Relaxed structures: amorphous As50P8Se42

A learned potential made each cell by melting and quenching, and DFT then relaxed it at 0 K.

A cell of the glass, with its volume free (As50P8Se42), relaxed in r2SCAN+rVV10:
100
Lattice="14.0559 0 0 0 14.0559 0 0 0 14.0559" pbc="T T T"
As 10.089 2.01 0.017
As 2.025 4.589 0.019
Se 6.017 10.633 0.278
As 5.163 4.394 0.39
As 3.757 13.302 0.729
As 2.521 9.691 1.048
As 7.202 3.312 1.249
Se 9.755 13.981 1.229
As 2.106 1.233 1.293
Se 1.879 12.006 1.51
As 5.505 6.612 1.605
As 10.934 8.198 1.645
As 6.163 1.116 1.685
Se 0.314 9.047 1.946
P 5.448 11.891 1.922
Se 3.097 6.745 2.001
Se 9.043 6.799 2.319
Se 3.203 2.778 2.783
As 11.709 4.367 2.925
As 8.164 0.535 2.968
Se 13.97 3.504 3.078
Se 10.18 10.015 3.088
As 7.491 12.193 3.189
P 4.398 10.435 3.279
Se 6.273 5.393 3.572
Se 6.338 9.261 3.639
As 4.657 1.089 3.699
Se 12.934 0.077 4.193
As 3.088 7.818 4.162
As 0.696 8.442 4.198
Se 12.093 6.306 4.311
Se 10.599 3.048 4.619
As 9.794 6.891 4.672
As 11.786 10.785 4.727
As 0.332 1.907 4.849
Se 1.228 10.655 5.125
As 4.113 11.728 5.214
As 9.998 12.446 5.284
Se 6.426 12.705 5.289
Se 5.544 2.559 5.37
As 8.897 4.595 5.371
Se 3.065 5.797 5.469
As 5.438 6.128 5.73
P 5.916 8.516 5.777
As 11.553 0.073 6.149
As 11.35 9.266 6.649
Se 0.098 4.914 6.748
P 4.689 10.101 6.816
Se 7.673 8.217 6.919
As 13.231 2.64 6.952
As 8.007 1.434 7.085
As 5.571 0.926 7.179
As 13.562 8.258 7.217
As 2.667 3.036 7.525
As 1.065 10.252 7.487
As 9.067 11.778 7.483
Se 9.517 4.84 7.709
P 3.048 8.911 7.704
Se 12.774 12.743 7.731
Se 0.926 1.535 8.25
Se 5.791 4.353 8.395
P 1.598 4.977 8.44
As 11.24 11.007 8.413
Se 3.289 12.835 8.446
As 9.323 14.031 8.635
As 7.982 3.306 8.758
As 4.591 2.365 9.035
Se 12.587 7.87 9.382
As 4.877 11.342 9.548
P 3.264 9.616 9.791
Se 0.268 4.383 10.185
Se 7.577 13.846 10.29
Se 10.629 2.514 10.414
As 0.369 6.802 10.617
Se 4.741 8.078 10.577
As 2.632 13.656 10.632
Se 8.355 10.563 10.736
Se 0.593 12.343 10.863
As 11 13 11.511
Se 11.174 5.68 11.624
As 9.768 8.819 11.684
Se 4.361 12.363 11.73
As 8.149 4.176 11.83
P 11.124 1.222 12.037
Se 2.717 5.703 12.049
As 8.565 12.559 12.096
Se 5.873 4.86 12.19
Se 7.915 7.488 12.399
Se 13.325 1.588 12.477
As 12.986 6.862 12.698
As 3.846 7.749 12.817
Se 2.003 9.31 12.757
As 0.242 13.478 12.951
As 7.794 2.151 13.173
Se 2.45 2.315 13.198
As 9.41 5.776 13.276
Se 12.484 10.223 13.3
As 12.119 12.553 13.695
Se 13.66 4.89 13.925
As 10.16 9.852 13.902

A cell of the glass, with its volume free (As50P8Se42), relaxed in r2SCAN+rVV10:
100
Lattice="14.0797 0 0 0 14.0797 0 0 0 14.0797" pbc="T T T"
As 9.027 2.862 0.141
As 10.347 7.053 0.129
As 1.232 0.454 0.305
As 4.656 0.529 0.325
Se 8.781 8.866 0.442
Se 9.186 12.585 0.388
P 12.287 8.334 0.733
Se 2.692 10.489 0.771
As 12.801 12.026 1.047
P 11.096 13.733 0.988
Se 7.427 4.392 1.089
Se 13.908 1.945 1.537
As 1.032 4.061 1.55
As 11.309 10.174 1.842
Se 12.836 4.918 1.939
Se 2.981 13.9 1.889
Se 4.198 5.3 2.223
Se 1.298 7.444 2.3
As 12.986 7.227 2.703
As 1.391 9.826 2.702
Se 8.166 1.238 2.793
Se 5.323 8.597 2.777
As 6.645 3.19 3.027
Se 6.822 11.943 3.427
Se 13.097 12.581 3.459
As 10.022 4.188 3.819
As 1.807 4.318 3.926
As 5.089 6.502 3.912
As 7.172 9.624 4.028
As 12.67 10.266 3.952
As 10.028 1.706 4.26
As 3.22 9.947 4.483
As 3.175 2.394 4.637
Se 7.804 4.521 4.687
As 13.972 3.067 4.922
Se 3.958 13.095 5.167
As 2.868 7.586 5.313
As 10.606 10.619 5.304
Se 10.388 8.229 5.381
As 13.293 5.379 5.525
As 6.18 12.376 5.723
Se 4.847 3.66 5.84
As 10.898 5.011 6.008
P 1.474 10.663 6.028
As 8.335 1.571 6.1
P 6.075 9.987 6.106
Se 0.825 8.555 6.376
As 1.603 2.386 6.601
As 9.07 13.365 6.634
Se 0.983 0.033 6.762
As 11.517 2.812 6.874
As 11.558 13.492 6.893
As 8.745 7.782 7.102
As 4.376 7.219 7.307
As 3.465 4.901 7.393
Se 11.756 11.113 7.394
P 7.88 9.983 7.465
As 3.181 13.422 7.455
P 9.42 2.659 7.915
Se 13.735 5.653 7.859
Se 2.709 11.103 7.92
Se 8.386 4.405 8.526
As 13.204 3.403 8.623
Se 10.498 7.961 8.764
Se 8.3 13.471 8.89
Se 11.821 0.292 9.122
Se 5.06 4.153 9.101
Se 2.778 7.644 9.104
As 6.6 9.222 9.351
As 9.647 1.159 9.747
Se 5.518 11.335 9.895
Se 0.035 9.342 10.243
Se 11.625 3.893 10.345
As 1.876 4.247 10.504
As 13.125 11.524 10.492
P 9.292 7.309 10.584
P 4.094 4.919 10.987
As 4.342 7.254 10.962
As 8.373 9.432 11.096
As 2.096 10.245 11.209
As 2.452 1.973 11.256
Se 0.142 1.46 11.495
As 6.975 3.123 11.497
Se 0.997 12.337 11.679
Se 11.154 7.383 11.916
As 6.397 11.913 12.109
As 9.968 12.784 12.167
As 12.948 3.402 12.32
Se 8.927 4.374 12.282
Se 11.556 10.96 12.302
Se 0.589 5.071 12.361
Se 4.362 13.183 12.394
As 5.163 4.136 12.857
As 7.091 8.247 12.868
Se 11.378 0.523 12.962
Se 7.548 1.333 13.032
Se 3.058 7.21 13.019
As 1.504 9.075 13.32
Se 5.606 10.059 13.427
As 2.965 2.239 13.682

A cell of the glass, with its volume free (As50P8Se42), relaxed in r2SCAN+rVV10:
100
Lattice="13.9855 0 0 0 13.9855 0 0 0 13.9855" pbc="T T T"
Se 6.511 0.84 0.22
Se 11.839 2.964 0.292
As 9.786 7.778 0.287
As 12.93 0.82 0.495
Se 3.602 6.959 0.722
As 8.858 0.579 0.778
As 2.462 9.077 0.998
P 2.306 12.563 1.024
Se 8.716 3.958 1.204
As 0.808 2.255 1.322
As 7.673 8.512 1.425
Se 0.269 11.778 1.766
Se 10.882 10.506 2.021
As 12.041 5.714 2.113
Se 0.491 6.01 2.29
As 2.259 0.564 2.38
Se 5.024 3.576 2.416
As 8.5 10.669 2.377
As 0.563 8.386 2.523
Se 5.221 12.696 2.598
Se 12.368 0.634 2.85
As 3.916 9.459 2.95
As 6.726 2.05 3.167
Se 11.04 7.437 3.499
As 0.306 13.401 3.578
P 3.521 11.602 3.794
Se 11.855 4.117 3.927
As 4.456 5.193 4.079
As 6.599 8.389 4.21
As 2.267 8.244 4.389
As 5.753 0.138 4.469
Se 7.718 6.268 4.559
Se 8.608 9.73 4.62
Se 8.069 13.362 4.578
Se 2.462 4.372 5.13
Se 7.561 3.054 5.193
As 13.152 9.641 5.211
As 11.175 5.913 5.382
Se 12.009 11.705 5.413
As 5.146 11.191 5.502
Se 10.668 1.302 5.666
As 6.182 4.914 5.839
Se 1.497 10 5.868
As 2.979 2.185 5.967
Se 5.025 8.844 6.145
Se 13.335 6.519 6.357
As 8.671 0.411 6.646
As 0.545 2.435 6.652
As 11.37 2.98 7.229
P 10.573 8.827 7.24
P 12.782 8.522 7.322
As 3.997 12.397 7.328
Se 4.558 2.508 7.74
As 7.385 11.097 7.684
P 9.324 12.359 7.829
As 9.282 4.204 7.912
As 11.322 11.047 7.853
Se 13.935 0.461 7.972
P 4.29 6.286 8.139
Se 7.67 7.435 8.066
As 6.101 13.152 8.43
Se 0.8 3.737 8.648
Se 2.351 7.255 8.86
As 3.924 10.51 8.978
As 11.017 1.351 9.055
Se 10.721 5.579 9.258
As 9.726 7.816 9.269
Se 1.876 11.75 9.338
As 4.013 4.267 9.374
Se 8.882 2.455 9.543
As 5.952 7.003 9.75
As 0.495 1.705 9.988
P 9.068 12.752 10.02
As 6.414 4.562 10.052
As 7.686 10.72 10.14
As 13.949 10.544 10.3
As 10.847 11.332 10.517
As 5.479 11.882 10.493
Se 12.867 12.681 10.656
Se 12.281 2.265 10.885
Se 13.053 7.158 10.859
Se 4.349 1.197 11.232
As 2.903 6.869 11.161
Se 3.633 9.108 11.811
As 6.61 1.809 11.989
As 0.769 6.176 12.247
As 5.735 4.107 12.415
Se 8.819 6.417 12.489
Se 10.139 9.495 12.586
Se 0.43 10.181 12.64
Se 1.889 13.307 12.85
As 5.204 7.764 13.038
As 13.338 8.068 13.031
P 3.37 1.003 13.277
Se 2.059 2.866 13.319
As 9.607 2.593 13.419
Se 8.919 12.569 13.402
Se 6.325 9.721 13.846
As 11.043 11.412 13.759
As 7.223 5.401 13.965

A cell of the glass, with its volume free (As50P8Se42), relaxed in r2SCAN+rVV10:
100
Lattice="14.0517 0 0 0 14.0517 0 0 0 14.0517" pbc="T T T"
Se 4.406 4.427 0.026
As 1.542 10.374 0.126
Se 3.962 10.465 0.189
Se 12.727 12.026 0.238
Se 0.198 5.698 0.333
As 8.131 3.704 0.485
As 9.804 10.119 0.512
Se 3.07 0.509 0.743
Se 7.625 9.202 0.93
As 6.406 5.455 1.032
P 2.021 6.91 1.101
As 1.172 3.722 1.461
Se 11.535 3.328 1.808
P 3.07 5.068 1.752
As 4.762 13.226 1.802
As 10.163 6.641 1.913
Se 6.12 1.277 2.127
As 13.111 8.119 2.076
As 4.1 8.917 2.062
As 11.468 0.922 2.431
P 8.229 0.626 2.565
Se 13.83 0.583 2.564
As 9.434 4.301 2.569
As 9.976 11.441 2.699
As 8.15 7.872 2.833
Se 7.74 12.448 2.913
P 1.129 7.516 3.082
As 1.968 9.74 3.098
Se 6.166 4.758 3.354
Se 12.791 10.16 3.445
Se 5.631 10.106 3.51
P 11.785 6.845 3.599
Se 3.222 12.941 3.646
As 0.145 4.285 3.672
P 9.42 9.581 4.027
As 4.118 5.862 4.083
Se 2.703 2.031 4.424
As 0.255 1.891 4.57
P 8.689 1.297 4.705
As 11.058 1.24 4.922
As 11.443 8.815 4.932
As 2.22 4.322 5.026
As 4.384 11.397 5.122
Se 2.617 9.848 5.421
Se 10.953 12.954 5.468
Se 5.679 0.601 5.85
As 8.083 3.383 5.771
As 7.96 9.812 5.887
As 7.939 13.672 6.139
Se 8.34 7.427 6.317
Se 4.91 5.498 6.451
As 5.079 7.818 6.895
As 1.687 7.226 7.076
Se 0.353 13.549 7.118
Se 0.029 9.009 7.222
As 6.425 2.345 7.334
As 1.064 3.446 7.324
As 12.503 12.298 7.294
Se 9.748 2.907 7.427
Se 12.426 5.744 7.551
Se 9.17 10.688 7.802
As 8.384 1.006 8.229
P 3.26 3.093 8.198
As 12.132 8.012 8.279
As 7.076 7.587 8.396
As 0.62 5.518 8.587
Se 3.358 8.134 8.584
As 6.801 10.675 8.556
Se 6.073 12.993 8.784
Se 12.936 2.497 8.879
Se 7.17 5.278 8.976
Se 11.329 13.429 9.165
Se 3.332 1.132 9.269
As 13.458 0.27 9.84
As 3.293 4.819 9.752
As 13.565 7.753 10.28
As 10.064 7.594 10.708
Se 0.15 11.56 10.844
As 5.613 5.308 10.856
Se 6.746 10.323 10.909
As 12.488 3.549 11.043
As 9.948 3.612 10.967
Se 10.324 9.886 11.017
As 6.539 12.733 11.163
As 2.359 1.425 11.468
Se 2.049 3.794 11.533
Se 9.355 1.4 11.589
Se 6.332 3.289 11.677
As 13.035 9.578 11.822
Se 12.063 6.708 11.858
Se 4.264 12.741 11.899
As 13.109 1.422 12.159
Se 8.539 6.775 12.456
Se 1.325 8.754 12.483
As 11.158 12.63 12.492
As 4.439 0.946 12.802
As 0.688 12.489 12.971
As 9.865 4.894 13.142
As 11.011 0.911 13.263
Se 9.068 12.212 13.686

A cell of the glass, with its volume free (As50P8Se42), relaxed in r2SCAN+rVV10:
100
Lattice="14.0517 0 0 0 14.0517 0 0 0 14.0517" pbc="T T T"
Se 7.85 2.714 0.024
Se 5.686 6.309 0.292
Se 10.195 10.589 0.348
As 5.623 11.512 0.326
As 0.923 5.894 0.438
Se 7.803 13.404 0.603
As 1.862 11.05 0.682
Se 3.866 9.815 0.769
As 13.093 12.255 0.841
Se 13.845 7.97 0.989
Se 13.674 1.736 1.133
Se 9.292 7.341 1.082
As 3.806 5.132 1.348
As 4.723 13.541 1.492
As 11.663 5.028 1.642
As 9.152 4.986 1.746
Se 2.467 12.868 2.123
As 7.096 10.703 2.167
As 11.787 10.672 2.182
Se 10.701 0.221 2.545
Se 0.865 4.732 2.642
As 13.111 13.967 2.601
As 13.007 3.279 2.853
Se 4.842 3.884 3.142
As 3.12 2.142 3.399
As 0.069 7.66 3.399
As 5.461 9.335 3.407
As 6.146 12.68 3.413
Se 2.5 7.557 3.637
As 10.278 12.182 3.585
Se 8.34 5.57 3.904
Se 0.201 9.972 4.201
Se 10.714 8.439 4.376
Se 4.556 11.247 4.572
Se 4.488 0.743 4.735
Se 8.597 2.291 4.718
As 7.146 8.563 5.056
As 10.365 6.194 5.159
As 2.153 9.164 5.399
Se 11.864 12.23 5.514
As 8.614 0.175 5.832
P 11.947 0.428 5.886
As 2.756 2.01 5.942
As 1.384 13.973 5.89
As 6.592 2.852 6.022
As 5.546 5.859 6.084
Se 8.105 10.479 6.117
Se 3.262 5.245 6.387
As 10.17 9.308 6.6
Se 5.386 8.191 6.652
As 1.051 7.526 7.067
Se 9.357 7.044 7.175
P 10.354 0.61 7.396
Se 6.844 0.865 7.361
As 13.691 0.698 7.456
Se 10.463 2.879 7.508
Se 13.195 8.969 7.51
Se 2.808 12.793 7.551
As 6.715 4.582 7.92
Se 1.236 3.525 8.428
As 4.811 3.103 8.524
P 3.069 4.706 8.611
Se 5.514 11.035 8.635
As 13.544 12.555 8.619
Se 2.587 8.383 8.698
Se 12.628 5.746 9.38
P 1.65 12.894 9.484
As 12.266 8.142 9.568
As 6.185 8.968 9.662
As 10.67 2.858 9.927
As 8.634 9.435 9.94
As 10.367 5.308 10.011
Se 8.011 13.123 10.087
As 12.104 13.596 10.307
P 8.384 2.493 10.4
As 1.585 7.084 10.472
As 1.867 0.985 10.691
As 4.808 12.122 10.702
As 2.479 11.104 10.844
Se 5.017 2.847 10.928
Se 13.918 8.611 11.266
Se 13.632 1.114 11.391
P 8.826 0.653 11.586
As 8.247 11.25 11.615
Se 12.041 11.598 11.612
Se 8.268 7.878 11.766
As 3.375 4.389 11.851
As 5.926 10.251 11.905
As 7.91 4.134 12.132
As 4.887 6.412 12.107
Se 2.969 7.943 12.273
P 10.154 5.078 12.382
Se 2.872 0.078 12.715
P 1.546 12.298 12.655
Se 13.738 4.558 12.883
As 6.927 0.756 12.986
As 10.316 7.382 12.951
As 11.019 12.687 13.537
As 11.618 3.652 13.626
Se 3.678 3.252 13.935

A cell of the glass, with its volume free (As50P8Se42), relaxed in r2SCAN+rVV10:
100
Lattice="13.9306 0 0 0 13.9306 0 0 0 13.9306" pbc="T T T"
Se 0.723 5.42 0.331
Se 9.859 10.355 0.267
Se 3.6 10.927 0.251
As 12.982 9.073 0.409
As 8.934 4.545 0.476
As 1.362 11.827 0.52
As 6.973 12.551 0.567
As 7.237 6.357 0.729
Se 10.527 1.843 1.025
Se 10.906 5.757 1.016
Se 3.84 7.904 1.049
Se 4.521 0.955 1.263
P 11.759 10.774 1.519
As 5.767 4.558 1.613
As 6.908 0.835 1.715
As 2.186 4.422 1.942
As 8.502 11.285 2.04
Se 0.771 8.948 2.157
P 4.057 6.003 2.285
As 11.732 3.823 2.407
Se 6.804 9.565 2.402
As 8.145 7.568 2.7
Se 13.448 1.963 3.045
As 9.825 1.117 3.217
As 11.188 9.174 3.16
As 12.066 0.171 3.692
As 2.664 1.404 3.733
As 9.696 3.56 3.787
As 12.871 5.698 3.803
Se 2.75 12.857 3.787
Se 1.32 5.527 3.923
As 5.027 12.151 4.047
As 13.421 9.027 4.204
As 6.9 6.181 4.364
As 4.706 7.373 4.363
Se 4.722 2.146 4.732
Se 13.749 11.343 4.8
Se 10.15 10.479 4.853
P 4.897 10.212 5.536
As 1.474 2.138 5.819
Se 12.752 4.444 5.832
As 10.119 6.635 5.846
Se 9.205 13.631 5.879
As 10.407 4.117 6.105
Se 2.727 10.578 6.142
As 5.768 13.39 6.118
As 11.899 0.285 6.163
As 11.88 11.613 6.248
Se 3.919 6.115 6.322
Se 7.805 7.052 6.439
Se 0.527 0.127 6.578
Se 7.33 2.957 6.718
As 3.71 2.192 7.022
Se 6.403 11.185 6.953
Se 0.709 7.32 7.129
As 12.645 8.691 7.429
As 3.706 13.683 7.455
As 8.004 0.741 7.606
P 4.231 7.869 7.806
As 2.177 9.046 7.966
Se 10.983 7.053 8.087
As 13.086 2.713 8.699
As 8.363 3.919 8.686
As 1.181 4.242 8.725
Se 9.647 10.23 8.747
Se 13.307 11.919 9.12
Se 9.552 1.856 9.207
As 9.547 12.564 9.402
P 13.274 9.583 9.562
Se 4.884 13.649 9.557
Se 3.891 6.645 9.727
Se 2.409 2.42 9.786
Se 6.294 3.865 9.933
Se 4.771 10.072 9.988
As 11.97 4.308 10.214
As 0.335 1.166 10.299
As 3.349 12.001 10.386
As 11.147 9.712 10.62
P 11.557 12.087 10.562
P 0.16 5.171 10.72
As 7.745 7.578 10.745
As 3.241 8.581 11.118
Se 0.114 7.261 11.178
Se 8.033 12.167 11.259
As 6.88 5.372 11.689
Se 9.852 6.904 11.771
P 9.123 4.758 12.033
Se 11.647 3.061 12.186
Se 11.865 13.346 12.217
As 1.399 4.026 12.378
Se 6.7 8.904 12.524
As 13.791 2.083 12.576
As 4.173 12.708 12.644
As 4.831 7.404 12.778
Se 0.255 10.444 12.771
As 4.916 1.811 12.991
Se 2.009 13.737 13.047
As 8.676 13.611 13.061
As 7.408 1.894 13.43
Se 4.428 4.144 13.53
